Relaxed structures: I4122 CdAs2(110) on P4mm BaTiO3(210)

4 cells of CdAs2(110) on 3 of BaTiO3(210), with [001] along [1-21]; the film is strained by +3.9% and −2.5% in the plane and −1.1% along its normal. The learned potential PET-MAD placed the film on the substrate, for up to three pairs of terminations. DFT then relaxed up to 6 Å on each side of the interface, with the rest of the substrate held and the rest of the film rigid, and the same atoms of each slab alone.

The interface (64 As, 33 Ba, 32 Cd, 99 O and 33 Ti atoms), relaxed in r2SCAN+rVV10:
261
Lattice="4.0379 8.891 0 -8.0758 8.891 0 0 0 56" pbc="T T F"
O -0.16 2.6 6.896
O -4.198 11.491 6.896
O -0.16 11.491 6.896
Ti -1.98 2.871 7.328
O -6.081 7.292 7.339
O -2.043 7.292 7.339
O 1.995 7.291 7.339
Ti -6.018 11.762 7.328
Ti -1.981 11.762 7.328
Ba -4.046 8.812 7.976
Ba -0.008 8.812 7.976
Ba -4.046 17.703 7.976
O -2.063 4.438 8.074
O 1.975 4.438 8.074
O -2.063 13.329 8.074
O -6.124 10.672 8.729
O -2.086 10.672 8.729
O 1.952 10.672 8.729
Ti -1.955 6.333 8.784
Ti 2.083 6.333 8.784
Ti -1.955 15.224 8.784
O -4.13 6.262 9.009
O -0.093 6.262 9.009
O -4.13 15.153 9.009
Ba 0.005 3.646 9.917
O -6.126 8.058 9.887
O -2.088 8.058 9.887
O 1.95 8.058 9.887
Ba -4.033 12.537 9.917
Ba 0.005 12.537 9.917
O -0.107 0.906 10.68
O -4.145 9.797 10.68
O -0.107 9.797 10.68
O -2.07 5.273 10.83
O 1.968 5.273 10.83
Ti -5.981 9.711 10.818
Ti -1.943 9.711 10.818
Ti 2.094 9.711 10.818
O -2.07 14.164 10.83
O -2.077 2.625 11.603
Ba -4.027 7.054 11.598
Ba 0.011 7.054 11.598
O -6.115 11.516 11.603
O -2.077 11.516 11.603
Ba -4.027 15.945 11.598
Ti -1.951 4.446 12.531
O -0.085 4.445 12.531
O -6.101 8.891 12.531
O -2.063 8.891 12.531
O 1.974 8.891 12.531
Ti -5.989 13.336 12.531
O -4.123 13.336 12.531
Ti -1.951 13.336 12.531
O -0.085 13.336 12.531
Ba 0.013 1.778 13.42
O -2.063 6.224 13.42
O 1.974 6.224 13.42
Ba -4.025 10.669 13.42
Ba 0.013 10.669 13.42
O -2.064 15.115 13.42
O -2.063 3.556 14.309
Ti -5.989 8.002 14.309
O -4.123 8.002 14.309
Ti -1.951 8.002 14.309
O -0.085 8.002 14.309
Ti 2.087 8.002 14.309
O -6.101 12.447 14.309
O -2.064 12.447 14.309
O -4.123 16.893 14.309
Ba -4.025 5.335 15.198
Ba 0.013 5.335 15.198
O -6.101 9.78 15.198
O -2.063 9.78 15.198
O 1.974 9.78 15.198
Ba -4.025 14.226 15.198
Ti -1.951 2.667 16.087
O -0.085 2.667 16.087
O -6.101 7.113 16.087
O -2.063 7.113 16.087
O 1.974 7.113 16.087
Ti -5.989 11.558 16.087
O -4.123 11.558 16.087
Ti -1.951 11.558 16.087
O -0.085 11.558 16.087
O -2.063 4.446 16.976
O 1.974 4.445 16.976
Ba -8.063 8.891 16.976
Ba -4.025 8.891 16.976
Ba 0.013 8.891 16.976
O -2.064 13.336 16.976
O -4.123 6.224 17.865
Ti -1.951 6.224 17.865
O -0.085 6.224 17.865
Ti 2.087 6.224 17.865
O -6.101 10.669 17.865
O -2.063 10.669 17.865
O 1.974 10.669 17.865
O -4.123 15.115 17.865
Ti -1.951 15.115 17.865
Ba 0.013 3.556 18.754
O -6.101 8.002 18.754
O -2.063 8.002 18.754
O 1.974 8.002 18.754
Ba -4.025 12.447 18.754
Ba 0.013 12.447 18.754
O -0.085 0.889 19.643
O -2.064 5.335 19.643
O 1.974 5.335 19.643
Ti -5.989 9.78 19.643
O -4.123 9.78 19.643
Ti -1.951 9.78 19.643
O -0.085 9.78 19.643
Ti 2.087 9.78 19.643
O -2.064 14.225 19.643
O -2.069 2.692 20.523
O -6.108 11.574 20.535
O -2.066 11.582 20.512
Ba -4.027 7.142 20.564
Ba 0.01 7.143 20.556
Ba -4.028 16.035 20.563
O -0.104 4.449 21.449
Ti -1.94 4.468 21.376
O -6.101 8.923 21.402
O -2.073 8.935 21.403
O 1.972 8.926 21.389
O -0.09 13.338 21.444
Ti -5.97 13.378 21.378
Ti -1.917 13.368 21.369
O -4.137 13.333 21.463
Ba 0.008 1.712 22.284
O -2.09 6.184 22.344
O 1.955 6.182 22.302
Ba -4.046 10.606 22.27
Ba 0.015 10.602 22.263
O -2.083 15.063 22.337
O -2.049 12.361 23.141
O -2.056 3.496 23.174
O -4.118 7.974 23.226
O -0.102 7.967 23.212
O -6.12 12.427 23.224
O -4.12 16.865 23.22
Ti -6.012 7.905 23.296
Ti -1.996 7.912 23.288
Ti 2.053 7.952 23.3
Ba 0.024 5.337 24.17
O 1.883 9.658 24.202
Ba -4.051 14.204 24.221
O -6.123 9.681 24.271
O -2.105 9.717 24.257
Ba -3.99 5.323 24.389
Ti -1.978 2.708 24.813
Ti -6.003 11.556 24.828
Ti -1.958 11.583 24.755
O -6.098 7.134 24.939
O 1.972 7.118 24.926
O -0.163 2.294 25.006
O -2.073 7.188 24.958
O -4.131 11.4 25.017
O -0.074 11.4 25.015
O -2.118 13.129 25.701
O -1.88 4.194 25.815
Ba -0.032 8.802 25.848
Ba -4.076 8.777 25.89
Ba -4.055 17.585 25.865
O 1.628 3.942 25.983
Cd -0.186 3.981 27.327
Cd -2.496 13.211 27.742
As -6.158 7.544 28.837
As -0.786 1.055 28.908
As -2.16 3.031 28.944
As 1.288 5.559 28.944
As -0.134 7.492 28.945
As -2.708 10.002 28.871
As -4.674 5.629 28.969
As -4.244 11.876 29.013
Cd -4.401 15.4 29.912
Cd -2.33 6.507 30.041
Cd -6.633 10.932 30.039
Cd -0.46 10.975 29.992
As -5.678 8.625 30.992
As 2.814 8.815 31.042
As -3.242 8.862 30.993
As -1.64 4.13 31.078
As 0.796 4.424 31.069
As 0.379 8.622 31.055
As -3.665 13.069 31.106
As -1.222 13.343 31.076
Cd -1.408 2.024 32.774
Cd -5.483 6.548 32.775
Cd 0.579 6.527 32.782
Cd -3.43 10.925 32.773
As 0.306 3.298 34.479
As -1.128 5.256 34.483
As -3.732 7.743 34.479
As 2.325 7.743 34.479
As -5.166 9.702 34.483
As 0.891 9.702 34.483
As -1.713 12.189 34.479
As -3.147 14.147 34.483
Cd -3.439 4.276 35.577
Cd -7.477 8.721 35.577
Cd -1.42 8.721 35.577
Cd -5.458 13.167 35.577
As -0.207 2.207 36.608
As -0.609 6.345 36.611
As -4.245 6.653 36.608
As 1.812 6.653 36.608
As -4.646 10.791 36.611
As 1.41 10.791 36.611
As -2.226 11.098 36.608
As -2.627 15.236 36.611
Cd -0.411 4.278 38.367
Cd -4.449 8.723 38.367
Cd 1.608 8.723 38.367
Cd -2.43 13.169 38.367
As -0.703 1.075 40.073
As -2.138 3.034 40.078
As -4.741 5.521 40.073
As 1.316 5.521 40.073
As -6.176 7.479 40.078
As -0.119 7.479 40.078
As -2.722 9.966 40.073
As -4.157 11.925 40.078
Cd -2.43 6.499 41.172
Cd -6.468 10.944 41.172
Cd -0.411 10.944 41.172
Cd -4.449 15.389 41.172
As -1.618 4.122 42.205
As 0.803 4.43 42.202
As -5.656 8.568 42.205
As 0.401 8.568 42.205
As -3.235 8.875 42.202
As 2.822 8.875 42.202
As -3.637 13.013 42.205
As -1.216 13.321 42.202
Cd -1.42 2.055 43.961
Cd -5.458 6.501 43.961
Cd 0.599 6.5 43.961
Cd -3.439 10.946 43.961
As 0.322 3.289 45.649
As 2.341 7.735 45.649
As -1.12 5.254 45.662
As -3.759 7.705 45.708
As -5.123 9.724 45.712
As 0.899 9.699 45.662
As -1.74 12.15 45.708
As -3.104 14.169 45.712
Cd -3.552 4.433 46.659
Cd -7.344 8.555 46.664
Cd -1.533 8.878 46.659
Cd -5.325 13.001 46.664
As -0.185 2.066 47.716
As -0.607 6.48 47.726
As 1.834 6.511 47.716
As 1.412 10.926 47.726
As -4.264 6.67 47.863
As -4.619 10.762 47.869
As -2.245 11.116 47.863
As -2.601 15.208 47.869
Cd -0.391 4.271 49.099
Cd 1.628 8.716 49.099

The strained slab of I4122 CdAs2(110) alone (64 As and 32 Cd atoms), relaxed in r2SCAN+rVV10:
96
Lattice="4.0379 8.891 0 -8.0758 8.891 0 0 0 34.56" pbc="T T F"
Cd -0.43 4.256 6.76
Cd -2.451 13.149 6.757
As -0.791 0.951 7.665
As -6.126 7.561 7.663
As -0.068 7.56 7.667
As -2.811 9.841 7.664
As -2.29 2.858 7.786
As -4.626 5.653 7.784
As 1.431 5.652 7.785
As -4.309 11.75 7.785
Cd -2.22 6.562 8.884
Cd -6.714 10.838 8.882
Cd -0.66 10.838 8.882
Cd -4.238 15.453 8.884
As -1.664 4.112 9.859
As 0.805 4.397 9.857
As -5.684 8.56 9.861
As 0.371 8.561 9.863
As -3.25 8.84 9.861
As 2.806 8.839 9.861
As -3.683 13.002 9.858
As -1.215 13.289 9.856
Cd -1.414 2.015 11.6
Cd -5.498 6.493 11.601
Cd 0.558 6.493 11.6
Cd -3.433 10.906 11.602
As 0.293 3.274 13.3
As -1.141 5.232 13.305
As -3.745 7.719 13.3
As 2.312 7.719 13.3
As -5.179 9.678 13.305
As 0.878 9.678 13.305
As -1.726 12.165 13.3
As -3.16 14.123 13.305
Cd -3.452 4.252 14.399
Cd -7.49 8.697 14.399
Cd -1.433 8.697 14.399
Cd -5.471 13.143 14.399
As -0.22 2.183 15.429
As -0.621 6.321 15.432
As -4.258 6.629 15.429
As 1.799 6.629 15.429
As -4.659 10.767 15.432
As 1.398 10.766 15.432
As -2.239 11.074 15.429
As -2.64 15.212 15.432
Cd -0.424 4.254 17.189
Cd -4.462 8.699 17.189
Cd 1.595 8.699 17.189
Cd -2.443 13.145 17.189
As -0.716 1.051 18.895
As -2.151 3.01 18.899
As -4.754 5.497 18.895
As 1.303 5.497 18.895
As -6.189 7.455 18.899
As -0.132 7.455 18.899
As -2.735 9.942 18.895
As -4.17 11.9 18.899
Cd -2.443 6.474 19.993
Cd -6.481 10.92 19.993
Cd -0.424 10.92 19.993
Cd -4.462 15.365 19.993
As -1.631 4.098 21.027
As 0.79 4.406 21.023
As -5.669 8.544 21.027
As 0.388 8.544 21.027
As -3.248 8.851 21.023
As 2.809 8.851 21.023
As -3.65 12.989 21.027
As -1.229 13.297 21.023
Cd -1.433 2.031 22.783
Cd -5.471 6.476 22.783
Cd 0.586 6.476 22.783
Cd -3.452 10.922 22.783
As 0.309 3.265 24.471
As -1.133 5.23 24.484
As -3.772 7.681 24.53
As 2.328 7.711 24.471
As -5.136 9.7 24.534
As 0.886 9.675 24.484
As -1.753 12.126 24.53
As -3.117 14.145 24.534
Cd -3.565 4.408 25.48
Cd -7.357 8.531 25.486
Cd -1.546 8.854 25.48
Cd -5.338 12.976 25.486
As -0.198 2.041 26.538
As -0.62 6.456 26.547
As 1.821 6.487 26.538
As 1.399 10.902 26.547
As -4.277 6.646 26.685
As -4.632 10.738 26.69
As -2.258 11.092 26.685
As -2.613 15.184 26.69
Cd -0.404 4.247 27.921
Cd 1.615 8.692 27.921

The interface (64 As, 33 Ba, 32 Cd, 99 O and 33 Ti atoms), relaxed in r2SCAN+rVV10:
261
Lattice="4.0379 8.891 0 -8.0758 8.891 0 0 0 56" pbc="T T F"
O -6.112 10.038 7.253
O -2.075 10.038 7.253
O 1.963 10.038 7.253
Ba -4.065 5.435 7.386
Ba -0.027 5.435 7.386
Ba -4.065 14.326 7.386
O -0.069 2.899 8.041
O -4.107 11.79 8.041
O -0.069 11.79 8.041
O -6.101 7.042 8.107
O -2.063 7.042 8.107
O 1.975 7.042 8.107
Ti -1.983 2.573 8.23
Ti -6.021 11.464 8.23
Ti -1.983 11.464 8.23
Ba -8.064 8.911 8.685
Ba -4.026 8.911 8.685
Ba 0.012 8.911 8.685
O -2.083 4.552 8.84
O 1.955 4.552 8.84
O -2.083 13.443 8.84
O -4.114 6.265 9.848
Ti -1.991 6.312 9.817
O -0.076 6.265 9.848
Ti 2.047 6.312 9.817
O -4.114 15.156 9.848
Ti -1.991 15.203 9.817
O -6.102 10.701 9.892
O -2.064 10.701 9.892
O 1.974 10.701 9.892
O -6.122 8.04 10.735
O -2.084 8.04 10.735
O 1.954 8.04 10.735
Ba 0.009 3.605 10.787
Ba -4.029 12.496 10.787
Ba 0.009 12.496 10.787
O -0.099 0.886 11.615
O -4.137 9.777 11.615
O -0.099 9.777 11.615
O -2.067 5.321 11.654
O 1.971 5.321 11.654
Ti -5.961 9.75 11.653
Ti -1.923 9.75 11.653
Ti 2.115 9.75 11.653
O -2.067 14.212 11.654
O -2.064 2.667 12.524
Ba -4.025 7.113 12.524
Ba 0.013 7.113 12.524
O -6.101 11.558 12.524
O -2.064 11.558 12.524
Ba -4.025 16.004 12.524
Ti -1.951 4.446 13.413
O -0.085 4.445 13.413
O -6.101 8.891 13.413
O -2.063 8.891 13.413
O 1.974 8.891 13.413
Ti -5.989 13.336 13.413
O -4.123 13.336 13.413
Ti -1.951 13.336 13.413
O -0.085 13.336 13.413
Ba 0.013 1.778 14.302
O -2.063 6.224 14.302
O 1.974 6.224 14.302
Ba -4.025 10.669 14.302
Ba 0.013 10.669 14.302
O -2.064 15.115 14.302
O -2.063 3.556 15.191
Ti -5.989 8.002 15.191
O -4.123 8.002 15.191
Ti -1.951 8.002 15.191
O -0.085 8.002 15.191
Ti 2.087 8.002 15.191
O -6.101 12.447 15.191
O -2.064 12.447 15.191
O -4.123 16.893 15.191
Ba -4.025 5.335 16.08
Ba 0.013 5.335 16.08
O -6.101 9.78 16.08
O -2.063 9.78 16.08
O 1.974 9.78 16.08
Ba -4.025 14.226 16.08
Ti -1.951 2.667 16.969
O -0.085 2.667 16.969
O -6.101 7.113 16.969
O -2.063 7.113 16.969
O 1.974 7.113 16.969
Ti -5.989 11.558 16.969
O -4.123 11.558 16.969
Ti -1.951 11.558 16.969
O -0.085 11.558 16.969
O -2.063 4.446 17.858
O 1.974 4.445 17.858
Ba -8.063 8.891 17.858
Ba -4.025 8.891 17.858
Ba 0.013 8.891 17.858
O -2.064 13.336 17.858
O -4.123 6.224 18.747
Ti -1.951 6.224 18.747
O -0.085 6.224 18.747
Ti 2.087 6.224 18.747
O -6.101 10.669 18.747
O -2.063 10.669 18.747
O 1.974 10.669 18.747
O -4.123 15.115 18.747
Ti -1.951 15.115 18.747
Ba 0.013 3.556 19.637
O -6.101 8.002 19.637
O -2.063 8.002 19.637
O 1.974 8.002 19.637
Ba -4.025 12.447 19.637
Ba 0.013 12.447 19.637
O -0.085 0.889 20.526
O -2.064 5.335 20.526
O 1.974 5.335 20.526
Ti -5.989 9.78 20.526
O -4.123 9.78 20.526
Ti -1.951 9.78 20.526
O -0.085 9.78 20.526
Ti 2.087 9.78 20.526
O -2.064 14.225 20.526
O -2.057 2.72 21.443
Ba -4.021 7.138 21.419
Ba 0.013 7.141 21.395
O -6.106 11.601 21.48
O -2.076 11.611 21.45
Ba -4.029 16.071 21.468
O 1.991 8.935 22.211
O -2.102 8.955 22.218
Ti -5.984 13.406 22.244
Ti -1.93 4.487 22.298
O -6.108 8.954 22.266
Ti -1.917 13.414 22.292
O -0.101 13.368 22.343
O -0.075 4.444 22.374
O -4.162 13.349 22.368
Ba -4.014 10.647 23.137
Ba -0.008 10.674 23.073
Ba 0.02 1.732 23.21
O -2.068 6.213 23.161
O 1.96 6.19 23.211
O -2.097 15.14 23.17
O -0.086 8.063 23.845
O -4.062 7.967 24.032
Ti -1.915 7.947 24.073
O -2.053 3.619 24.196
Ti -5.896 7.943 24.162
Ti 1.958 7.931 24.177
O -2.089 12.566 24.211
O -4.214 16.955 24.222
O -6.066 12.491 24.451
O 1.781 9.782 24.842
O -1.977 9.855 24.917
O -6.043 9.818 24.996
Ba -0.005 5.223 25.144
Ba -4.056 14.372 25.111
Ba -3.962 5.579 25.417
Ti -2.138 2.446 25.637
Ti -1.919 11.464 25.65
O -6.113 7.146 25.732
O -1.779 7.154 25.67
O -0.056 11.712 25.749
O 1.585 7.185 25.756
Ti -5.717 11.384 25.856
O -0.367 2.424 26.023
O -3.931 11.651 25.979
Cd -7.629 8.996 26.574
Cd -0.235 8.394 26.755
As 1.053 3.567 28.283
As -1.708 5.947 28.293
As -3.015 8.03 28.27
As 0.359 10.463 28.337
As -1.186 12.364 28.314
As 2.984 7.895 28.406
As -5.701 10.435 28.429
As -3.6 14.882 28.414
Cd -5.341 7.069 29.191
Cd -1.243 2.59 29.345
Cd 0.581 6.93 29.451
Cd -3.38 11.393 29.474
As 1.573 4.672 30.411
As -2.175 4.859 30.434
As -2.546 9.019 30.447
As -0.586 13.533 30.415
As 3.463 9.123 30.471
As -6.231 9.319 30.53
As -0.091 9.332 30.484
As -4.086 13.81 30.536
Cd -2.392 6.982 32.188
Cd -6.44 11.482 32.172
Cd -0.386 11.479 32.172
Cd -4.406 15.916 32.206
As -0.079 1.333 33.894
As -2.683 3.82 33.889
As -4.117 5.779 33.894
As 1.94 5.779 33.894
As -6.72 8.266 33.889
As -0.664 8.266 33.889
As -2.098 10.224 33.894
As -4.701 12.711 33.889
Cd -0.371 4.798 34.988
Cd -4.409 9.243 34.988
Cd 1.648 9.243 34.988
Cd -2.39 13.689 34.988
As 0.441 2.422 36.021
As -3.597 6.867 36.021
As 2.46 6.867 36.021
As -1.176 7.175 36.018
As -1.578 11.313 36.021
As -5.214 11.62 36.018
As 0.843 11.62 36.018
As -3.195 16.066 36.018
Cd -3.399 4.8 37.778
Cd -7.437 9.245 37.778
Cd -1.38 9.245 37.778
Cd -5.418 13.691 37.778
As 0.931 3.556 39.488
As -1.673 6.043 39.484
As -3.107 8.001 39.488
As 2.95 8.001 39.488
As -5.711 10.488 39.484
As 0.346 10.488 39.484
As -1.088 12.447 39.488
As -3.692 14.934 39.484
Cd -1.38 2.575 40.582
Cd -5.418 7.021 40.582
Cd 0.639 7.021 40.582
Cd -3.399 11.466 40.582
As 1.45 4.645 41.616
As -2.186 4.952 41.612
As -2.588 9.09 41.616
As 3.469 9.09 41.616
As -6.224 9.398 41.612
As -0.167 9.398 41.612
As -0.569 13.536 41.616
As -4.205 13.843 41.612
Cd -2.39 7.023 43.372
Cd -6.428 11.468 43.372
Cd -0.371 11.468 43.372
Cd -4.409 15.914 43.372
As -0.036 1.355 45.123
As -2.667 3.812 45.06
As -4.108 5.776 45.073
As 1.983 5.801 45.123
As -6.748 8.227 45.119
As -0.648 8.257 45.06
As -2.089 10.222 45.073
As -4.729 12.673 45.119
Cd -0.238 4.632 46.075
Cd 1.781 9.077 46.075
Cd -4.522 9.4 46.069
Cd -2.503 13.846 46.069
As -3.596 7.003 47.136
As -1.154 7.033 47.127
As -1.577 11.448 47.136
As 0.864 11.479 47.127
As 0.468 2.394 47.279
As 2.487 6.839 47.279
As -5.233 11.638 47.274
As -3.214 16.084 47.274
Cd -3.379 4.793 48.51
Cd -1.36 9.239 48.51
